Relaxed structures: Al0.875Ga0.125P/Al0.5Ga0.5P on GaP(001)

Each layer is strained to the substrate's lattice, and an alloy is one quasirandom cell.

A superlattice of the two layers (Al33Ga15P48), relaxed in r2SCAN:
96
Lattice="7.6863 0 0 0 7.6863 0 0 0 32.8549" pbc="T T T"
Al 3.845 0.001 0.689
Al 7.685 0 0.686
Ga 3.844 3.844 0.688
Al 7.685 3.843 0.685
P 5.765 0 2.059
P 1.92 3.844 2.059
P 5.766 3.843 2.06
P 1.921 7.685 2.058
Al 1.923 1.921 3.43
Al 5.763 1.922 3.429
Al 1.923 5.765 3.43
Al 5.764 5.765 3.43
P 3.844 1.921 4.803
P 7.685 1.922 4.802
P 0 5.764 4.8
P 3.843 5.765 4.802
Al 0 3.844 6.174
Al 3.843 3.844 6.173
Al 0 7.685 6.173
Al 3.843 7.685 6.173
P 1.923 0 7.545
P 5.764 0.002 7.544
P 1.922 3.843 7.544
P 5.765 3.842 7.543
Al 1.921 1.922 8.916
Al 5.765 1.923 8.917
Al 1.921 5.763 8.913
Ga 5.764 5.764 8.915
P 0 1.921 10.286
P 3.843 1.92 10.285
P 0.001 5.765 10.286
P 3.842 5.767 10.285
Al 3.845 0 11.658
Al 7.685 0 11.656
Ga 3.845 3.844 11.652
Al 7.685 3.843 11.655
P 5.765 0 13.029
P 1.922 3.844 13.025
P 5.764 3.843 13.026
P 1.922 7.685 13.027
Al 1.923 1.923 14.397
Al 5.764 1.923 14.397
Al 1.923 5.763 14.397
Al 5.764 5.763 14.397
P 3.844 1.922 15.765
P 7.685 1.922 15.764
P 0 5.765 15.763
P 3.843 5.764 15.764
Ga -0.001 3.845 17.133
Ga 3.844 3.845 17.133
Al 0.001 7.685 17.133
Ga 3.845 7.685 17.132
P 1.923 0 18.502
P 5.765 0.002 18.501
P 1.922 3.843 18.501
P 5.764 3.841 18.5
Al 1.924 1.922 19.868
Al 5.763 1.922 19.871
Al 1.923 5.763 19.866
Ga 5.761 5.763 19.864
P 0 1.921 21.237
P 3.843 1.922 21.24
P 3.843 5.765 21.236
P 7.685 5.765 21.234
Al 0 3.846 22.603
Ga 3.846 3.847 22.606
Al 3.845 7.685 22.608
Al 7.685 7.684 22.606
P 5.765 0 23.974
P 1.922 3.843 23.97
P 5.766 3.843 23.972
P 1.922 7.685 23.973
Al 1.922 1.923 25.339
Ga 5.762 1.924 25.34
Ga 1.923 5.762 25.34
Ga 5.763 5.762 25.339
P 3.843 1.922 26.705
P 7.685 1.922 26.704
P -0.001 5.765 26.703
P 3.844 5.764 26.704
Al 7.685 -0.001 28.07
Ga 3.846 3.845 28.068
Ga 7.684 3.846 28.067
Ga 3.846 7.685 28.068
P 1.923 0 29.435
P 1.922 3.843 29.434
P 5.764 3.843 29.437
P 5.764 7.685 29.438
Al 1.923 1.923 30.801
Al 5.763 1.922 30.805
Al 1.922 5.763 30.8
Ga 5.762 5.762 30.803
P 0 1.922 32.171
P 3.842 1.922 32.174
P 0.001 5.764 32.171
P 3.841 5.765 32.174
